Relaxed point defects in Sc2Ge2O7 (Fd-3m)

Each is one defect in a periodic cell, named by the atoms that it adds and removes. Nearby atoms may have rearranged, and its site needn't be the most stable one. Unless it was free, the lattice is the bulk crystal's, which may come from another functional.

V in place of one Sc atom (Ge16O56Sc15V, charge +2), loosely relaxed in r2SCAN:
88
Lattice="0 9.6072 0 -9.6072 0 0 0 0 9.6072" pbc="T T T"
Ge -2.504 2.507 0.002
Sc -4.861 4.798 0.028
Ge -0.013 4.803 0.005
V -0.408 0.294 0.115
O -1.276 3.658 0.813
O -5.957 8.371 0.769
O -8.669 1.067 1.083
O -1.714 1.187 1.134
O -0.806 6.099 1.143
O -5.66 1.167 1.211
O -3.678 3.211 1.211
O -6.388 5.964 1.199
O -3.591 6.012 1.159
O -8.314 7.944 1.212
O -3.559 8.804 1.182
O -8.476 3.994 1.26
O -1.06 8.63 1.538
O -6.074 3.56 1.613
Sc -7.241 9.47 2.312
Ge -4.862 2.39 2.414
Ge -7.218 4.805 2.411
Sc -2.426 4.833 2.418
Ge -9.568 7.222 2.364
Sc -4.785 7.195 2.392
Ge -2.443 9.604 2.448
Sc -9.524 2.494 2.543
O -3.633 1.203 3.17
O -8.421 6.004 3.208
O -1.221 6.478 3.526
O -1.234 0.824 3.611
O -6.016 1.596 3.641
O -8.003 3.609 3.628
O -4.03 3.591 3.602
O -1.206 3.635 3.631
O -6.013 5.59 3.606
O -8.829 8.439 3.572
O -6.025 8.4 3.558
O -3.198 8.389 3.593
O -8.453 1.245 4.01
O -3.606 5.997 3.987
Sc -4.886 0.041 4.781
Ge -0.013 0.005 4.806
Ge -7.212 2.401 4.824
Sc -2.445 2.438 4.818
Ge -4.806 4.8 4.8
Sc -0.027 4.864 4.832
Sc -7.175 7.185 4.799
Ge -2.395 7.189 4.787
O -6.007 3.604 5.609
O -1.206 8.396 5.61
O -1.595 5.94 5.916
O -6.445 1.209 6.036
O -3.624 1.18 5.99
O -8.404 3.187 6.036
O -3.599 4.006 5.995
O -8.388 6.016 6.028
O -5.592 6.006 5.997
O -3.573 7.981 6.001
O -8.4 8.818 5.984
O -0.822 1.164 6.077
O -5.967 8.425 6.371
O -1.219 3.553 6.478
Sc -2.456 9.499 7.072
Ge -9.583 2.381 7.211
Sc -4.819 2.398 7.2
Sc -7.183 4.783 7.201
Ge -2.389 4.823 7.18
Ge -4.8 7.204 7.188
Ge -7.203 9.577 7.212
Sc -9.438 7.26 7.287
O -3.536 6.064 7.966
O -8.487 1.095 8.061
O -7.873 8.255 8.295
O -6.027 0.785 8.418
O -6.034 3.556 8.429
O -3.227 3.656 8.391
O -1.171 5.639 8.371
O -5.94 6.355 8.413
O -3.98 8.434 8.374
O -8.821 3.549 8.452
O -1.051 8.618 8.545
O -1.129 1.641 8.595
O -3.616 1.245 8.8
O -8.368 5.947 8.827
Sc -2.423 7.147 9.526
Ge -4.787 0.004 9.602
Sc -7.22 2.351 9.572
Ge -7.158 7.161 9.593

V in place of one Sc atom (Ge16O56Sc15V, atomic moments summing to 1.9 μB), relaxed in r2SCAN:
88
Lattice="0 9.6072 0 -9.6072 0 0 0 0 9.6072" pbc="T T T"
Sc -7.209 2.393 0.008
Ge -2.395 2.392 0
Ge -7.214 7.211 -0.001
Sc -2.367 7.221 0.019
O -1.2 3.601 0.786
O -6.009 8.408 0.785
O -8.423 1.184 1.172
O -5.605 1.203 1.198
O -1.583 1.198 1.199
O -3.597 3.188 1.2
O -8.405 4.003 1.199
O -6.421 6.011 1.2
O -3.598 6.008 1.198
O -0.787 6.005 1.198
O -8.419 8.036 1.185
O -3.609 8.819 1.204
O -5.998 3.609 1.608
O -1.205 8.404 1.582
Ge -4.804 2.401 2.401
Sc -0.022 2.375 2.372
Ge -7.205 4.802 2.4
Sc -2.411 4.8 2.406
Sc -4.801 7.209 2.397
Ge -0.002 7.215 2.394
Sc -7.229 9.602 2.383
Ge -2.396 9.605 2.394
O -3.598 1.201 3.187
O -8.403 6.015 3.179
O -1.202 0.788 3.603
O -5.999 1.609 3.607
O -7.999 3.615 3.613
O -4.008 3.604 3.6
O -1.201 3.597 3.599
O -6.004 5.602 3.601
O -1.201 6.416 3.596
O -8.816 8.408 3.6
O -6.008 8.408 3.597
O -3.191 8.405 3.597
O -8.407 1.202 3.998
O -3.603 6.004 4.007
Sc -4.801 0.002 4.795
Ge 0 0 4.802
Ge -7.207 2.402 4.799
Sc -2.399 2.399 4.807
Sc -9.605 4.802 4.793
Ge -4.805 4.803 4.802
Sc -7.201 7.201 4.799
Ge -2.401 7.205 4.802
O -6.005 3.602 5.598
O -1.2 8.404 5.603
O -6.423 1.204 6.01
O -3.601 1.197 6.006
O -0.789 1.201 6.004
O -8.403 3.182 6.014
O -3.603 4.007 6.003
O -8.408 6.003 6
O -5.598 6.005 6.002
O -1.61 5.997 5.996
O -3.607 7.997 5.999
O -8.405 8.817 6.004
O -1.202 3.595 6.42
O -6.011 8.405 6.419
Ge -7.208 0.001 7.208
Sc -4.802 2.405 7.2
Ge -0.002 2.395 7.212
Sc -7.207 4.8 7.201
Ge -2.401 4.804 7.205
Sc -9.606 7.218 7.209
Ge -4.803 7.206 7.206
Sc -2.395 9.604 7.225
O -8.421 1.184 8.041
O -3.613 5.994 7.996
O -6.005 0.792 8.404
O -1.187 1.569 8.416
O -8.815 3.602 8.403
O -6.003 3.604 8.406
O -3.184 3.593 8.402
O -1.202 5.605 8.405
O -6.014 6.424 8.402
O -8.042 8.421 8.415
O -4.001 8.408 8.403
O -1.174 8.424 8.423
O -3.603 1.201 8.816
O -8.406 6.004 8.812
V -9.569 0.007 9.56
Ge -4.804 -0.001 9.605
Sc -4.797 4.811 9.6
Ge 0.001 4.803 9.605

V in place of one Sc atom (Ge16O56Sc15V, charge -2, atomic moments summing to 3.6 μB), loosely relaxed in r2SCAN:
88
Lattice="0 9.6072 0 -9.6072 0 0 0 0 9.6072" pbc="T T T"
Sc -4.808 4.791 0.025
Ge -7.186 7.176 0.02
Sc -2.373 7.236 0.003
Ge -4.805 9.606 0.002
O -1.183 3.579 0.755
O -5.958 8.37 0.791
O -1.59 1.187 1.108
O -8.356 1.171 1.219
O -5.583 1.162 1.238
O -3.602 3.192 1.202
O -8.4 3.993 1.182
O -6.383 5.935 1.179
O -3.605 6.007 1.17
O -0.783 5.983 1.218
O -3.553 8.814 1.163
O -8.246 7.858 1.362
O -5.995 3.568 1.619
O -1.136 8.384 1.59
Ge -2.348 0 2.349
Sc -0.005 2.368 2.331
Ge -4.787 2.383 2.408
Ge -7.203 4.77 2.403
Sc -2.399 4.823 2.447
Ge -9.585 7.169 2.419
Sc -4.757 7.188 2.428
Sc -7.235 9.508 2.369
O -3.544 1.206 3.164
O -8.423 5.933 3.238
O -1.134 0.773 3.525
O -7.953 3.53 3.562
O -4 3.612 3.607
O -1.129 3.555 3.55
O -6.007 5.588 3.6
O -1.211 6.416 3.618
O -6.003 8.396 3.626
O -3.169 8.411 3.562
O -5.923 1.605 3.669
O -8.815 8.351 3.66
O -8.345 1.137 4.021
O -3.619 6.026 4.022
Ge -9.601 0.004 4.793
Sc -4.785 0.011 4.787
Ge -7.197 2.381 4.803
Sc -2.401 2.457 4.779
Ge -4.81 4.807 4.807
Sc -0.07 4.838 4.809
Sc -7.202 7.177 4.818
Ge -2.415 7.236 4.806
O -6.004 3.605 5.604
O -1.237 8.456 5.583
O -0.792 1.244 5.937
O -3.627 1.234 5.998
O -8.398 3.195 5.995
O -3.615 4.035 6.018
O -8.407 6.015 6.039
O -5.606 6.012 5.999
O -1.628 6.065 6.029
O -3.656 8.022 5.959
O -6.438 1.209 6.055
O -8.455 8.816 6.059
O -1.192 3.676 6.369
O -6.054 8.402 6.438
Ge -7.25 0.002 7.246
Sc -2.372 0.082 7.213
Sc -4.813 2.435 7.194
Ge -0.022 2.431 7.172
Sc -7.232 4.793 7.21
Ge -2.412 4.835 7.211
Ge -4.817 7.226 7.201
Sc -0.009 7.251 7.225
O -8.484 1.206 8.011
O -3.597 6.053 7.98
O -1.375 1.748 8.221
O -8.829 3.618 8.38
O -6.03 3.596 8.42
O -3.241 3.663 8.422
O -1.205 5.609 8.418
O -6.008 6.405 8.396
O -4.031 8.444 8.375
O -1.246 8.423 8.373
O -6.062 0.792 8.453
O -8.015 8.405 8.477
O -3.662 1.241 8.812
O -8.405 5.999 8.829
Sc -7.231 2.349 9.599
Ge -2.42 2.424 9.581
Ge -0.001 4.8 9.606
V -9.598 9.6 9.59

V in place of one Sc atom (Ge16O56Sc15V, charge -1, atomic moments summing to 2.7 μB), loosely relaxed in r2SCAN:
88
Lattice="0 9.6072 0 -9.6072 0 0 0 0 9.6072" pbc="T T T"
Sc -7.246 2.373 0.011
Ge -2.429 2.423 0.019
Sc -2.355 7.243 0.002
O -1.244 3.66 0.795
O -5.993 8.394 0.779
O -8.395 8.012 1.132
O -8.421 1.237 1.236
O -5.608 1.194 1.197
O -3.668 3.236 1.183
O -8.449 4.023 1.236
O -6.404 5.997 1.204
O -3.597 6.024 1.187
O -0.791 6.059 1.154
O -3.608 8.827 1.205
O -1.746 1.367 1.366
O -6.052 3.587 1.621
O -1.206 8.477 1.59
Ge -2.425 0.02 2.421
Ge -4.832 2.403 2.405
Sc -0.085 2.37 2.372
Ge -7.223 4.808 2.409
Sc -2.42 4.825 2.401
Sc -4.799 7.221 2.382
Ge 0 7.253 2.353
Sc -7.254 9.597 2.361
O -3.664 1.183 3.234
O -8.403 6.05 3.168
O -8.813 8.449 3.548
O -6.044 1.62 3.597
O -4.019 3.6 3.599
O -1.227 3.618 3.617
O -6.006 5.604 3.604
O -1.205 6.433 3.552
O -6.007 8.413 3.581
O -3.203 8.397 3.6
O -1.242 0.796 3.657
O -8.011 3.66 3.659
O -8.447 1.237 4.024
O -3.602 6 4.001
Sc -4.807 0.007 4.796
Ge 0 -0.001 4.802
Ge -7.224 2.411 4.808
Sc -2.418 2.407 4.829
Sc -9.604 4.812 4.791
Ge -4.805 4.802 4.801
Sc -7.184 7.199 4.783
Ge -2.383 7.196 4.794
O -6.005 3.605 5.605
O -1.161 8.369 5.581
O -1.598 5.946 5.943
O -8.366 8.811 5.949
O -6.409 1.209 6.003
O -3.601 1.191 6.02
O -3.601 4.003 5.999
O -8.381 5.989 5.987
O -5.585 6.007 6.002
O -3.56 7.984 6.01
O -0.794 1.156 6.057
O -8.403 3.171 6.051
O -1.207 3.552 6.435
O -5.944 8.422 6.366
Sc -4.807 2.382 7.219
Ge 0 2.358 7.249
Sc -7.195 4.776 7.202
Ge -2.382 4.797 7.195
Sc -9.523 7.235 7.232
Ge -4.777 7.204 7.2
Ge -7.179 9.585 7.185
Sc -2.361 9.602 7.233
O -8.405 1.127 8.012
O -3.561 6.012 7.98
O -7.864 8.242 8.243
O -5.998 0.782 8.397
O -8.812 3.551 8.448
O -6.007 3.584 8.416
O -3.201 3.606 8.397
O -1.157 5.585 8.366
O -5.942 6.369 8.417
O -3.997 8.412 8.406
O -1.186 8.371 8.367
O -1.202 1.593 8.48
O -3.61 1.21 8.824
O -8.363 5.947 8.811
V -9.604 0.018 9.586
Ge -4.804 -0.001 9.604
Sc -4.798 4.808 9.597
Ge -0.001 4.803 9.605
Ge -7.177 7.183 9.584

V in place of one Sc atom (Ge32O112Sc31V, charge +1, atomic moments summing to 1 μB), relaxed in r2SCAN:
176
Lattice="-9.6072 0 9.6072 0 9.6072 9.6072 -9.6072 9.6072 0" pbc="T T T"
Ge -2.399 2.377 0.025
Sc -4.8 4.789 0.026
Ge -7.223 7.204 0.021
O -3.609 3.201 1.199
O -6.421 6.015 1.209
O -8.457 8.036 1.168
O -1.648 1.214 1.259
Sc -0.104 2.323 2.366
Ge -7.211 4.806 2.405
Sc -2.405 4.808 2.425
Sc -4.802 7.211 2.42
Sc -7.258 9.562 2.394
O -3.626 1.195 3.218
O -8.403 6.021 3.185
O -4.013 3.602 3.605
O -1.199 3.575 3.594
O -6.011 5.598 3.609
O -8.812 8.412 3.588
O -6.029 8.415 3.596
O -10.822 10.394 3.617
O -3.608 6.001 4.025
O -8.417 10.81 3.957
Ge -4.812 4.797 4.808
Sc -7.198 7.196 4.814
Ge -2.402 7.2 4.804
Ge -9.604 9.607 4.805
Sc -4.831 9.616 4.807
Sc -12.017 12.015 4.827
O -6.015 3.602 5.6
O -10.798 8.395 5.59
O -6.413 1.209 5.996
O -8.4 3.174 6.02
O -3.607 3.995 6.007
O -11.223 6 6.023
O -8.407 5.994 6.002
O -5.605 6.003 6.009
O -1.611 6.006 6.015
O -13.19 7.98 6.038
O -3.59 7.995 6.018
O -8.395 8.813 5.992
O -13.213 10.799 6.014
O -10.394 10.799 6.011
O -6.424 10.796 5.989
O -8.413 12.782 5.998
O -5.993 8.408 6.416
O -10.809 13.202 6.411
Ge -12.017 4.8 7.22
Sc -7.196 4.801 7.202
Sc -0.061 7.137 7.191
Ge -14.404 7.19 7.222
Sc -9.613 7.192 7.205
Ge -4.796 7.203 7.21
Sc -12.013 9.591 7.209
Ge -7.205 9.603 7.206
Sc -2.428 9.573 7.217
Sc -14.407 12.006 7.216
Ge -9.608 12.002 7.213
Ge -12.01 14.403 7.206
O -8.488 1.091 7.931
O -13.226 5.978 8.034
O -3.631 5.967 7.983
O -8.399 10.808 8.009
O -8.797 3.552 8.418
O -5.994 3.613 8.427
O -10.801 5.578 8.413
O -6 6.423 8.413
O -13.63 8.403 8.422
O -10.813 8.392 8.408
O -8.008 8.394 8.397
O -3.969 8.398 8.413
O -15.641 10.412 8.398
O -5.985 10.398 8.389
O -10.81 11.205 8.413
O -12.792 13.203 8.41
O -8.812 13.222 8.397
O -5.994 13.215 8.41
O -10.806 15.227 8.397
O -1.064 8.511 8.489
O -8.395 5.975 8.814
O -13.229 10.812 8.823
O -3.568 10.787 8.808
O -8.423 15.642 8.808
V -9.362 0.122 9.279
Ge -9.6 4.78 9.609
Sc -4.75 4.858 9.55
Sc -12.011 7.202 9.626
Ge -7.212 7.202 9.609
Ge -14.435 9.612 9.608
Sc -9.605 9.604 9.598
Ge -4.801 9.604 9.603
Ge -12.01 12.002 9.615
Sc -7.204 12.013 9.608
Ge -9.609 14.414 9.604
Sc -16.733 12.109 9.727
Sc -11.938 16.895 9.728
O -10.794 3.575 10.407
O -15.645 8.424 10.41
O -6.015 8.414 10.39
O -10.808 13.21 10.396
O -18.105 10.716 10.653
O -8.381 3.986 10.805
O -13.213 6.005 10.83
O -10.393 5.98 10.815
O -6.407 6.01 10.816
O -8.42 7.997 10.803
O -13.241 8.824 10.823
O -3.622 8.817 10.824
O -15.235 10.835 10.797
O -11.217 10.805 10.821
O -8.41 10.811 10.805
O -5.591 10.82 10.792
O -13.209 12.806 10.816
O -8.404 13.622 10.801
O -13.19 15.634 10.806
O -10.399 15.612 10.808
O -10.834 8.386 11.21
O -15.618 13.207 11.235
O -6.005 13.22 11.218
O -10.906 17.937 11.307
Ge -7.205 4.815 12.021
Ge -9.617 7.201 12.007
Sc -4.823 7.193 12.013
Ge -12.018 9.599 12.014
Sc -7.214 9.608 12.005
Ge -14.404 12.008 12.019
Sc -9.618 12.003 12.008
Ge -4.811 12.012 12.011
Sc -12.023 14.4 12.015
Ge -9.623 16.818 12.014
Ge -12.032 19.205 12.035
O -8.407 6.011 12.802
O -13.215 10.804 12.808
O -10.814 6.401 13.212
O -12.811 8.4 13.218
O -8.831 8.404 13.21
O -6.019 8.405 13.207
O -10.823 10.384 13.227
O -15.614 11.21 13.205
O -6.025 11.22 13.194
O -17.599 13.235 13.23
O -13.621 13.204 13.222
O -10.82 13.199 13.213
O -8.015 13.222 13.216
O -15.611 15.21 13.222
O -10.797 15.991 13.237
O -12.839 18.018 13.249
O -8.422 10.809 13.622
O -13.21 15.603 13.622
Sc -7.225 7.2 14.4
Ge -9.61 9.6 14.424
Sc -4.777 9.601 14.379
Ge -16.817 12.004 14.396
Sc -12.022 11.989 14.404
Ge -7.215 12.011 14.401
Sc -19.176 14.363 14.392
Ge -14.413 14.406 14.424
Sc -9.621 14.436 14.384
Ge -12.013 16.801 14.423
O -10.803 8.392 15.235
O -15.615 13.199 15.211
O -8.388 8.794 15.604
O -13.211 10.788 15.624
O -10.419 10.802 15.628
O -13.219 13.611 15.628
O -18.025 15.598 15.614
O -15.202 15.595 15.633
O -10.825 13.208 16.02
O -15.591 17.992 16.006
Sc -14.41 12.011 16.806
Ge -9.634 12.041 16.788
Sc -16.802 14.409 16.805
Ge -16.753 19.19 16.756
O -12.769 13.169 18.01
O -15.644 16.052 18.011
O -17.619 18.092 18.046
O -10.715 11.163 18.081

V in place of one Sc atom (Ge16O56Sc15V, charge +2), loosely relaxed in HSE06:
88
Lattice="0 9.6072 0 -9.6072 0 0 0 0 9.6072" pbc="T T T"
Ge -2.527 2.533 0.003
Sc -4.884 4.788 0.049
Ge -0.017 4.806 0.004
V -0.457 0.317 0.132
O -1.304 3.687 0.804
O -5.938 8.354 0.766
O -8.696 1.048 1.067
O -1.738 1.209 1.143
O -0.8 6.12 1.133
O -5.679 1.153 1.216
O -3.701 3.216 1.212
O -6.377 5.939 1.193
O -3.59 6.013 1.155
O -8.265 7.896 1.248
O -3.553 8.81 1.179
O -8.496 3.996 1.274
O -1.055 8.666 1.528
O -6.089 3.549 1.621
Sc -7.237 9.429 2.286
Ge -4.876 2.383 2.416
Ge -7.222 4.8 2.415
Sc -2.423 4.833 2.413
Ge -9.557 7.219 2.365
Sc -4.772 7.198 2.395
Ge -2.453 -0.001 2.458
Sc -9.514 2.494 2.566
O -3.649 1.196 3.173
O -8.423 5.999 3.221
O -1.221 6.479 3.513
O -1.247 0.825 3.623
O -8.003 3.608 3.636
O -4.033 3.583 3.603
O -1.203 3.637 3.632
O -6.015 5.589 3.606
O -8.833 8.45 3.563
O -6.023 8.394 3.558
O -3.195 8.374 3.579
O -6.019 1.603 3.655
O -8.469 1.259 4.026
O -3.605 5.99 3.978
Ge -0.014 0.004 4.81
Sc -4.907 0.053 4.786
Ge -7.212 2.404 4.832
Sc -2.451 2.444 4.819
Ge -4.804 4.795 4.797
Sc -0.025 4.878 4.826
Sc -7.163 7.175 4.801
Ge -2.393 7.183 4.779
O -6.006 3.608 5.617
O -1.208 8.393 5.606
O -1.601 5.92 5.889
O -6.434 1.209 6.034
O -3.624 1.18 5.991
O -8.397 3.198 6.044
O -3.596 4.006 5.991
O -8.383 6.021 6.033
O -5.586 6.009 5.992
O -3.569 7.979 5.989
O -8.397 8.814 5.985
O -0.823 1.157 6.09
O -5.959 8.426 6.368
O -1.224 3.542 6.483
Sc -2.454 9.49 7.047
Ge -9.575 2.382 7.206
Sc -4.812 2.398 7.208
Sc -7.179 4.781 7.194
Ge -2.383 4.826 7.173
Ge -4.79 7.206 7.183
Ge -7.198 9.578 7.209
Sc -9.399 7.271 7.308
O -3.514 6.082 7.949
O -8.462 1.118 8.031
O -7.844 8.244 8.294
O -6.025 0.777 8.419
O -6.043 3.551 8.428
O -3.236 3.671 8.386
O -1.16 5.65 8.361
O -5.919 6.347 8.414
O -3.97 8.445 8.365
O -8.833 3.541 8.465
O -1.136 1.642 8.625
O -1.041 8.638 8.556
O -3.633 1.268 8.808
O -8.355 5.939 8.825
Sc -7.235 2.331 9.539
Sc -2.426 7.14 9.515
Ge -4.781 0.008 9.604
Ge -7.141 7.145 9.593

V in place of one Sc atom (Ge16O56Sc15V, charge +1, atomic moments summing to 1 μB), loosely relaxed in HSE06:
88
Lattice="0 9.6072 0 -9.6072 0 0 0 0 9.6072" pbc="T T T"
Ge -2.398 2.373 0.03
Ge -7.226 7.203 0.018
Sc -7.124 2.534 0.126
Sc -2.324 7.311 0.161
O -1.184 3.58 0.789
O -6.054 8.444 0.782
O -8.511 1.103 1.012
O -8.47 8.026 1.15
O -5.615 1.252 1.154
O -3.613 3.214 1.196
O -8.376 4.007 1.186
O -6.415 6.033 1.217
O -3.584 6.033 1.214
O -0.784 5.989 1.207
O -3.659 8.83 1.239
O -1.691 1.239 1.303
O -6.013 3.619 1.623
O -1.339 8.311 1.724
Sc -0.153 2.299 2.354
Ge -4.805 2.41 2.402
Ge -7.207 4.827 2.413
Sc -2.422 4.805 2.428
Sc -4.825 7.198 2.413
Ge -0.022 7.215 2.401
Sc -7.275 9.555 2.375
Ge -2.445 9.597 2.444
O -3.647 1.196 3.227
O -8.4 6.037 3.183
O -1.238 0.777 3.642
O -6.036 1.619 3.564
O -4.015 3.608 3.603
O -1.211 3.573 3.591
O -7.998 3.662 3.632
O -5.997 5.613 3.608
O -1.185 6.379 3.634
O -8.826 8.429 3.57
O -6.038 8.419 3.581
O -3.244 8.414 3.663
O -8.441 1.221 3.95
O -3.597 5.997 4.023
Sc -9.569 4.797 4.734
Ge -9.601 0.003 4.811
Sc -4.795 0.021 4.755
Ge -7.219 2.41 4.767
Sc -2.414 2.402 4.828
Ge -4.808 4.8 4.812
Sc -7.206 7.205 4.802
Ge -2.396 7.197 4.813
O -6.012 3.599 5.597
O -1.167 8.382 5.618
O -6.41 1.206 5.958
O -3.599 1.178 6.021
O -0.797 1.194 6.027
O -8.402 3.165 6.007
O -3.607 3.994 6.009
O -8.414 5.992 5.996
O -5.596 5.995 6.018
O -1.617 6.006 6.034
O -8.348 8.808 5.955
O -3.548 7.974 6.063
O -1.221 3.598 6.41
O -5.951 8.387 6.387
Ge -7.118 9.581 7.123
Sc -4.8 2.4 7.199
Ge -0.029 2.442 7.183
Sc -7.184 4.805 7.187
Ge -2.41 4.796 7.214
Sc -0.077 7.111 7.188
Ge -4.779 7.189 7.222
Sc -2.424 9.561 7.221
O -8.465 1.09 7.908
O -3.649 5.935 8.007
O -5.988 0.802 8.353
O -8.792 3.573 8.404
O -5.98 3.623 8.422
O -3.153 3.558 8.4
O -1.191 5.6 8.399
O -6.028 6.456 8.404
O -3.975 8.389 8.435
O -7.999 8.498 8.417
O -1.079 1.552 8.491
O -1.047 8.509 8.492
O -3.567 1.176 8.81
O -8.41 6.016 8.798
V -9.31 0.125 9.224
Ge -4.818 0.006 9.596
Ge -9.601 4.794 9.603
Sc -4.73 4.84 9.565

V in place of one Sc atom (Ge16O56Sc15V, atomic moments summing to 1.9 μB), loosely relaxed in HSE06:
88
Lattice="0 9.6072 0 -9.6072 0 0 0 0 9.6072" pbc="T T T"
Sc -7.208 2.396 0.002
Ge -2.395 2.392 0.001
Ge -7.215 7.21 0.001
Sc -2.369 7.22 0.02
O -1.198 3.6 0.787
O -6.009 8.408 0.785
O -8.427 1.178 1.17
O -5.606 1.203 1.198
O -1.579 1.196 1.197
O -3.597 3.19 1.2
O -8.405 4.001 1.199
O -6.419 6.012 1.2
O -3.6 6.007 1.199
O -0.789 6.005 1.196
O -8.42 8.038 1.185
O -3.608 8.818 1.202
O -6.002 3.607 1.609
O -1.204 8.406 1.581
Ge -2.396 0 2.392
Ge -4.804 2.401 2.399
Sc -0.024 2.379 2.377
Ge -7.208 4.805 2.399
Sc -2.41 4.799 2.407
Sc -4.804 7.208 2.401
Ge -0.002 7.214 2.392
Sc -7.224 9.596 2.389
O -3.598 1.201 3.188
O -8.405 6.016 3.182
O -1.202 0.788 3.601
O -5.999 1.611 3.607
O -7.998 3.616 3.612
O -4.01 3.604 3.599
O -1.201 3.599 3.6
O -6.005 5.598 3.602
O -1.2 6.417 3.596
O -8.818 8.408 3.598
O -6.005 8.408 3.6
O -3.189 8.406 3.596
O -8.406 1.201 3.996
O -3.601 6.003 4.005
Ge -9.606 0.001 4.802
Sc -4.801 0.001 4.796
Ge -7.208 2.402 4.799
Sc -2.398 2.401 4.806
Sc -9.604 4.803 4.795
Ge -4.803 4.805 4.804
Sc -7.199 7.201 4.799
Ge -2.401 7.204 4.803
O -6.005 3.603 5.596
O -1.199 8.404 5.602
O -6.423 1.203 6.009
O -3.603 1.201 6.003
O -0.789 1.201 6.003
O -8.404 3.182 6.014
O -3.603 4.006 6.004
O -8.406 6.004 6
O -5.599 6.005 6.003
O -1.609 5.998 5.999
O -3.606 7.997 5.999
O -8.407 8.816 6.003
O -1.203 3.594 6.42
O -6.011 8.404 6.421
Ge -7.209 0 7.207
Sc -2.398 0.001 7.22
Sc -4.804 2.406 7.202
Ge -0.002 2.395 7.212
Sc -7.207 4.8 7.202
Ge -2.402 4.805 7.205
Sc -9.605 7.215 7.209
Ge -4.8 7.205 7.205
O -8.423 1.182 8.037
O -3.614 5.992 7.998
O -6.006 0.789 8.403
O -1.187 1.569 8.418
O -8.817 3.601 8.403
O -6.004 3.604 8.405
O -3.184 3.592 8.403
O -1.202 5.604 8.406
O -6.013 6.426 8.403
O -8.038 8.421 8.417
O -4 8.409 8.403
O -1.174 8.43 8.424
O -3.601 1.2 8.816
O -8.406 6.006 8.813
V -9.565 0.005 9.553
Ge -4.805 0 9.604
Ge -9.605 4.802 9.604
Sc -4.799 4.808 9.598

V in place of one Sc atom (Ge16O56Sc15V, charge -1, atomic moments summing to 2.7 μB), loosely relaxed in HSE06:
88
Lattice="0 9.6072 0 -9.6072 0 0 0 0 9.6072" pbc="T T T"
Sc -7.241 2.379 0.01
Ge -2.431 2.422 0.018
O -1.245 3.66 0.791
O -5.992 8.394 0.778
O -8.389 8.008 1.141
O -8.416 1.245 1.24
O -5.608 1.194 1.196
O -3.668 3.235 1.184
O -8.451 4.024 1.237
O -6.401 5.997 1.205
O -3.596 6.023 1.191
O -0.793 6.06 1.152
O -3.61 8.823 1.206
O -1.744 1.362 1.361
O -6.055 3.59 1.626
O -1.212 8.468 1.598
Ge -2.428 0.019 2.419
Ge -4.835 2.403 2.403
Sc -0.089 2.375 2.377
Ge -7.226 4.812 2.409
Sc -2.415 4.819 2.405
Ge -9.605 7.249 2.354
Sc -4.802 7.222 2.387
Sc -7.251 9.599 2.365
O -3.667 1.184 3.232
O -8.404 6.051 3.177
O -8.816 8.452 3.546
O -6.046 1.624 3.599
O -4.024 3.6 3.599
O -1.225 3.618 3.617
O -6.008 5.601 3.606
O -1.204 6.432 3.551
O -6.01 8.414 3.583
O -3.2 8.396 3.602
O -1.243 0.792 3.655
O -8.009 3.662 3.661
O -8.45 1.238 4.023
O -3.6 5.998 3.997
Ge -9.606 0.001 4.804
Sc -4.808 0.005 4.796
Ge -7.228 2.41 4.811
Sc -2.412 2.411 4.824
Ge -4.802 4.804 4.803
Sc 0.001 4.81 4.792
Sc -7.184 7.2 4.786
Ge -2.384 7.192 4.795
O -6.008 3.607 5.602
O -1.158 8.368 5.576
O -1.595 5.944 5.941
O -8.365 8.81 5.949
O -6.405 1.209 6.001
O -3.601 1.195 6.017
O -3.599 4 5.996
O -8.381 5.989 5.985
O -5.586 6.006 6.002
O -3.556 7.984 6.009
O -0.796 1.153 6.058
O -8.402 3.176 6.054
O -1.207 3.551 6.433
O -5.942 8.42 6.374
Sc -4.807 2.386 7.22
Ge 0 2.356 7.247
Sc -7.197 4.779 7.2
Ge -2.382 4.797 7.191
Sc -9.521 7.231 7.229
Ge -4.769 7.199 7.196
Ge -7.18 9.588 7.183
Sc -2.364 9.6 7.228
O -8.398 1.135 8.008
O -3.559 6.009 7.983
O -7.863 8.245 8.247
O -5.995 0.78 8.395
O -8.815 3.549 8.449
O -6.009 3.587 8.412
O -3.201 3.608 8.398
O -1.156 5.581 8.365
O -5.94 6.376 8.418
O -4.002 8.411 8.406
O -1.19 8.366 8.359
O -1.21 1.6 8.471
O -3.612 1.211 8.821
O -8.362 5.948 8.81
Ge -4.802 0.001 9.606
V 0.001 0.015 9.589
Sc -4.799 4.806 9.596
Ge 0 4.804 9.605
Ge -7.178 7.182 9.587
Sc -2.355 7.241 9.606
